Relaxed structures from a DFT study of the etch step (*Si)3Si(CH3) + H2O(g) + H2O(g) → (*Si)2Si(CH3)(OH) + *SiH + H2O(g) (H2O breaking the Si-Si back bond, with a second H2O as the proton's relay) on Si(111), with one CH3 on each top Si atom

They can include metastable forms, forms that only their symmetry keeps from distorting, and reference structures, such as a clean host or a free molecule. Many lattices were held, and may come from another functional. Learned potentials proposed many of the starting structures, and made any amorphous part.

A slab (9 C, 38 H, 1 O and 54 Si atoms), relaxed in r2SCAN+rVV10 with the first 27 atoms held:
102
Lattice="11.531 0 0 -5.7655 9.9861 0 0 0 27.5" pbc="T T F"
H 1.919 1.111 6
H 5.762 1.111 6
H 9.606 1.111 6
H -0.003 4.44 6
H 3.841 4.44 6
H 7.684 4.44 6
H -1.925 7.769 6
H 1.919 7.769 6
H 5.762 7.769 6
Si 1.922 1.11 7.495
Si 5.765 1.11 7.495
Si 9.609 1.11 7.495
Si 0 4.438 7.495
Si 3.844 4.438 7.495
Si 7.687 4.438 7.495
Si -1.922 7.767 7.495
Si 1.922 7.767 7.495
Si 5.766 7.767 7.495
Si 0 0 8.28
Si 3.844 0 8.28
Si 7.687 0 8.28
Si -1.922 3.329 8.28
Si 1.922 3.329 8.28
Si 5.766 3.329 8.28
Si -3.844 6.657 8.28
Si 0 6.657 8.28
Si 3.844 6.657 8.28
Si 3.836 0.039 10.648
Si 7.703 0.003 10.63
Si 1.933 3.322 10.632
Si 5.775 3.325 10.649
Si 9.614 3.314 10.629
Si 3.853 6.648 10.631
Si 7.647 6.645 10.65
Si -0.059 6.693 10.567
Si -5.753 9.978 10.622
Si 1.854 5.585 11.251
Si 0.014 2.207 11.405
Si -1.93 5.544 11.364
Si -3.835 8.873 11.422
Si 0 8.887 11.37
Si 3.861 8.867 11.406
Si 7.696 2.214 11.452
Si 3.863 2.257 11.512
Si 5.74 5.512 11.519
Si 1.815 5.614 13.543
Si 0.061 2.178 13.749
H 3.106 4.87 13.714
Si -1.85 5.54 13.688
Si 0.052 8.819 13.696
Si 7.739 2.196 13.819
Si 3.906 8.842 13.75
Si -3.813 8.86 13.772
Si 3.94 2.183 13.906
Si 5.822 5.484 13.919
Si 0.041 4.401 14.491
Si -1.876 7.744 14.515
Si 1.976 7.744 14.503
Si 5.849 0.979 14.579
Si 1.976 1.086 14.598
Si 9.672 1.07 14.554
Si 7.836 4.443 14.575
Si 5.816 7.736 14.597
Si 4.38 4.107 15.25
H 2.347 5.054 15.714
O 3.144 4.759 16.165
C 0.119 4.381 16.392
C 8.192 4.593 16.449
C 2.01 7.693 16.404
C -1.924 7.756 16.415
C 5.849 0.624 16.459
C 9.66 1.032 16.457
C 1.919 1.126 16.501
C 5.809 7.766 16.498
H -2.427 5.17 16.59
H 0.299 9.556 16.623
H 6.259 3.144 16.713
H 0.966 3.783 16.734
H 10.296 0.231 16.84
H 8.648 0.855 16.828
C 5.293 3.616 16.823
H -0.789 3.937 16.799
H 0.226 5.38 16.821
H 2.709 6.932 16.754
H -2.892 7.401 16.772
H 1.027 7.469 16.827
H 2.33 8.661 16.797
H -1.776 8.767 16.795
H 2.491 0.301 16.933
H 4.869 0.837 16.891
H 0.895 1.059 16.875
H 10.013 1.975 16.88
H 2.346 2.065 16.866
H 8.334 3.618 16.921
H 6.518 7.033 16.887
H -1.151 7.119 16.852
H 4.821 7.51 16.888
H 6.098 8.743 16.892
H 6.581 1.205 17.018
H 7.393 5.102 16.985
H 4.635 2.956 17.393
H 5.406 4.532 17.41

A slab (9 C, 38 H, 1 O and 54 Si atoms), relaxed in r2SCAN+rVV10 with the first 27 atoms held:
102
Lattice="11.531 0 0 -5.7655 9.9861 0 0 0 27.5" pbc="T T F"
H 1.919 1.111 6
H 5.762 1.111 6
H 9.606 1.111 6
H -0.003 4.44 6
H 3.841 4.44 6
H 7.684 4.44 6
H -1.925 7.769 6
H 1.919 7.769 6
H 5.762 7.769 6
Si 1.922 1.11 7.495
Si 5.765 1.11 7.495
Si 9.609 1.11 7.495
Si 0 4.438 7.495
Si 3.844 4.438 7.495
Si 7.687 4.438 7.495
Si -1.922 7.767 7.495
Si 1.922 7.767 7.495
Si 5.766 7.767 7.495
Si 0 0 8.28
Si 3.844 0 8.28
Si 7.687 0 8.28
Si -1.922 3.329 8.28
Si 1.922 3.329 8.28
Si 5.766 3.329 8.28
Si -3.844 6.657 8.28
Si 0 6.657 8.28
Si 3.844 6.657 8.28
Si 3.852 0.042 10.65
Si 11.515 0.006 10.629
Si 1.913 3.322 10.65
Si 5.754 3.328 10.631
Si 9.604 3.314 10.63
Si 0.039 6.643 10.648
Si -3.782 6.693 10.567
Si 3.833 6.652 10.631
Si 1.907 9.981 10.622
Si 5.834 5.59 11.249
Si 7.671 2.21 11.406
Si -1.91 5.543 11.37
Si -3.843 8.888 11.364
Si -0.007 8.871 11.421
Si 3.826 8.873 11.404
Si -0.009 2.215 11.454
Si 3.827 2.261 11.518
Si 1.948 5.511 11.512
Si 5.879 5.608 13.54
H 4.591 4.858 13.704
Si -1.993 5.531 13.695
Si -3.887 8.815 13.689
Si 3.775 8.843 13.748
Si -0.046 2.184 13.821
Si 7.627 2.181 13.75
Si -0.03 8.856 13.77
Si 3.76 2.196 13.917
Si 1.848 5.479 13.906
Si 7.645 4.403 14.499
Si -1.962 7.738 14.514
Si 5.712 7.749 14.492
Si 1.851 0.975 14.577
Si 5.716 1.079 14.596
Si 9.543 1.072 14.557
Si -0.149 4.428 14.579
Si 1.876 7.728 14.596
Si 3.295 4.131 15.25
H 5.145 5.399 15.707
O 4.484 4.867 16.161
C 7.59 4.4 16.399
C 5.659 7.692 16.393
C -1.919 7.774 16.413
C 1.798 0.591 16.451
C 5.748 1.067 16.497
C 9.514 1.104 16.461
C -0.453 4.611 16.459
C 1.951 7.759 16.498
H -1.467 4.971 16.623
H -3.937 9.499 16.59
H 1.516 2.997 16.718
H 4.737 7.221 16.738
H 8.499 0.977 16.841
H 9.887 2.062 16.832
C 2.416 3.586 16.824
H 8.29 3.657 16.789
H 6.59 4.148 16.756
H 7.863 5.37 16.822
H 6.496 7.133 16.82
H -1.099 7.16 16.786
H 5.691 8.702 16.8
H -1.763 8.794 16.769
H 6.443 0.322 16.889
H 10.136 0.314 16.887
H 4.755 0.829 16.887
H 0.886 0.965 16.922
H 6.028 2.048 16.889
H 0.236 5.34 16.89
H 2.553 6.92 16.859
H -2.844 7.401 16.858
H 0.955 7.677 16.939
H 2.407 8.681 16.868
H 2.642 1.018 16.989
H -0.332 3.683 17.017
H 3.149 3.018 17.404
H 2.189 4.486 17.399
